Relaxed surfaces of Th4TiGe4MoN14 (P1)

Miller indices refer to the conventional cell with roughly a = 8.0 Å, b = 8.0 Å, c = 5.3 Å, alpha = 90.0°, beta = 90.0°, gamma = 90.0°. A slab's termination, or an adsorbate's site, needn't be the most stable one. Unless it was free, the lattice is the bulk crystal's, which may come from another functional.

A (100) slab (8 Ge, 2 Mo, 28 N, 8 Th and 2 Ti atoms), relaxed in r2SCAN with the first 19 atoms held:
48
Lattice="5.2718 0 0 0.0731 8.0655 0 0 0 31.2682" pbc="T T F"
Ge 0.214 4.126 12.563
N 1.157 0.186 12.666
N 1.309 5.485 13.116
N 3.831 7.005 13.591
Ge 0.371 7.011 13.694
Th 2.867 1.512 13.839
N 4.319 3.515 13.843
Th 2.739 5.409 15.088
N 1.244 7.285 15.31
Ge 5.241 2.978 15.364
N 1.772 3.069 15.404
N 4.311 1.458 15.864
N 4.396 4.156 16.535
Ti 0.186 0.138 16.613
N 4.336 6.925 17.435
N 1.743 5.244 17.738
Mo 5.206 5.315 17.728
Th 2.781 2.732 17.895
N 1.351 0.817 17.956
N 4.326 2.257 8.321
N 4.883 3.403 8.716
Ti 4.857 0.591 9.213
N 4.347 6.78 9.262
Mo 5.165 5.091 9.502
N 1.307 0.834 9.843
N 1.661 5.178 9.904
Th 2.661 2.986 9.951
N 3.975 1.14 11.014
N 4.272 4.698 11.192
Th 2.823 6.769 11.288
Ge 0.478 1.315 11.484
N 1.379 2.831 11.992
N 4.387 4.757 19.272
Th 2.834 6.981 19.429
N 3.922 1.431 19.486
Ge 0.456 1.303 19.595
N 1.433 2.869 19.922
Ge 0.364 4.204 20.592
N 1.451 5.647 20.824
N 1.21 0.334 20.984
N 3.894 7.143 21.524
Th 2.956 1.913 21.722
Ge 0.421 6.927 21.801
N 4.495 3.777 21.954
Th 2.961 5.456 22.963
N 1.931 3.386 23.077
N 0.762 6.151 23.46
Ge 0.292 4.036 23.703

A (010) slab (16 Ge, 4 Mo, 56 N, 16 Th and 4 Ti atoms), relaxed in r2SCAN with the first 48 atoms held:
96
Lattice="8.0549 0 0 -0.0956 10.5431 0 0 0 31.7506" pbc="T T F"
N 6.672 4.308 12.117
N 6.624 9.579 12.117
N 4.974 1.705 12.384
Ge 5.046 5.166 12.378
N 4.926 6.977 12.384
Ge 4.998 10.437 12.378
N 0.767 1.235 12.494
Th 2.721 2.74 12.476
N 0.719 6.507 12.494
Th 2.673 8.012 12.476
N 4.464 4.223 13.899
N 4.416 9.494 13.899
Th 6.448 2.81 13.992
Th 6.4 8.082 13.992
Mo 1.055 0.368 14.106
Mo 1.007 5.639 14.106
N 1.033 3.831 14.177
N 0.985 9.102 14.177
N 2.628 1.211 14.591
N 2.58 6.483 14.591
Ge 3.938 0.041 15.254
N 7.9 1.166 15.256
Ge 3.89 5.313 15.254
N 7.852 6.438 15.256
N 5.203 1.219 15.875
N 5.155 6.49 15.875
N 6.737 3.78 16.333
N 6.689 9.052 16.333
Ge 6.728 0.311 16.424
Ge 6.68 5.583 16.424
N 3.169 4.238 16.538
N 3.122 9.51 16.538
Th 1.179 2.793 16.69
Th 1.132 8.065 16.69
N 7.207 1.245 17.948
Th 5.169 2.671 17.878
N 7.16 6.517 17.948
Th 5.121 7.942 17.878
N 2.797 1.718 18.136
Ge 2.758 5.174 18.094
N 2.749 6.99 18.136
Ge 2.71 10.446 18.094
N 1.212 4.224 18.606
N 1.164 9.495 18.606
N 3.971 4.37 19.195
N 3.923 9.642 19.195
Ti 7.956 0.105 19.275
Ti 7.908 5.377 19.275
Ge 7.601 0.071 8.104
N 2.032 4.924 8.519
N 7.133 8.918 8.452
N 3.225 9.104 8.504
N 6.81 3.599 8.695
N 4.829 6.067 8.662
Ge 6.417 5.3 8.825
Th 1.089 2.884 8.923
Th 1.294 7.729 8.853
Ge 3.383 5.391 9.653
Th 5.204 8.155 9.689
N 7.336 1.041 9.759
N 3.009 1.616 9.804
N 7.514 6.364 9.768
Ge 2.813 10.313 9.838
Th 5.376 2.381 10.088
N 2.813 6.967 10.393
N 1.297 9.405 10.605
N 1.187 3.761 10.951
N 4.088 4.256 10.983
N 4 9.669 11.099
Ti 0.039 5.19 11.247
Ti -0.089 10.513 11.194
N 6.531 9.486 19.843
N 6.534 4.31 19.945
N 5.06 1.748 20.335
N 4.905 7.014 20.386
Ge 5.025 10.472 20.381
Th 2.62 2.782 20.501
Ge 4.957 5.205 20.451
Th 2.584 7.978 20.488
N 0.492 6.685 20.582
N 0.463 1.354 20.715
Th 6.667 2.884 21.668
Th 6.647 7.995 21.676
N 0.842 3.882 21.865
N 4.569 4.231 21.995
N 0.857 9.239 21.975
N 4.842 9.675 22.075
Mo 0.852 5.7 22.183
Mo 1.02 0.432 22.286
N 2.731 1.043 22.418
N 2.594 6.385 22.445
N 7.471 6.319 23.062
Ge 3.751 5.168 23.383
Ge 3.941 10.521 23.404
N 7.787 1.148 23.702
N 7.029 1.65 24.397

A (111) slab (12 Ge, 3 Mo, 42 N, 12 Th and 3 Ti atoms), relaxed in r2SCAN with the first 28 atoms held:
72
Lattice="9.5866 0 0 2.8444 9.2482 0 0 0 27.5994" pbc="T T F"
N 2.875 5.46 11.673
N 4.861 1.979 12.029
Ge 4.196 6.631 12.135
N 9.697 8.734 12.064
N 10.023 3.768 12.523
Th 2.942 3.294 12.841
Th 10.507 6.351 12.835
Ge 0.467 0.262 12.882
N 2.171 0.945 12.934
Ti 6.717 4.881 12.866
N 8.047 6.278 13.003
N 3.192 7.729 13.288
N 5.082 5.615 13.413
Ge 9.032 2.987 13.829
N 8.861 1.137 13.947
N 7.219 3.461 14.031
N 7.24 8.906 13.963
Th 6.405 1.214 14.119
Ge 2.946 0.642 14.595
N 2.233 5.241 14.624
Mo 7.811 7.251 14.562
N 3.86 2.225 14.891
N 9.589 7.596 14.94
Th 4.072 6.698 15.313
N 9.603 3.292 15.535
N 6.838 6.567 15.927
N 4.847 9.059 15.891
Ge 10.924 4.463 15.998
N 5.561 7.571 7.691
Ge 6.725 8.669 8.394
N 8.234 5.283 8.641
N 3.443 6.087 8.837
Th 3.652 8.304 9.026
Th 5.869 5.584 9.072
Ti 9.274 6.767 9.079
N 10.848 8.291 9.102
N 2.998 0.767 9.248
Ge 3.278 2.527 9.248
N 4.862 3.315 9.212
N 7.955 8.086 9.557
N 1.858 3.474 9.684
Ge 2.296 5.284 9.944
N 7.347 1.877 10.11
Th 9.03 3.695 10.264
N 10.121 5.835 10.447
Mo 7.777 0.12 10.594
Ge 5.853 2.754 10.683
N 5.199 7.398 10.811
N 9.58 0.301 11.029
N 6.715 4.381 11.032
Th 6.974 8.904 11.556
N 7.146 1.629 16.48
Th 9.74 1.309 16.835
Ti 3.888 2.64 16.764
Ge 10.059 7.342 16.791
N 11.671 8.187 16.926
Th 7.656 4.178 16.983
N 5.214 3.981 17.08
N 2.156 3.237 17.187
N 10.081 5.574 17.264
Ge 6.031 0.708 17.508
N 4.234 6.636 17.694
N 4.308 1.114 17.811
N 8.805 8.192 17.807
Th 6.296 8.1 17.918
N 9.115 3.054 18.344
Ge 3.162 7.943 18.354
Mo 4.833 5.062 18.553
N 1.363 0.036 18.768
N 6.519 5.674 18.9
Th 1.305 4.142 19.075
N 3.505 4.526 19.701
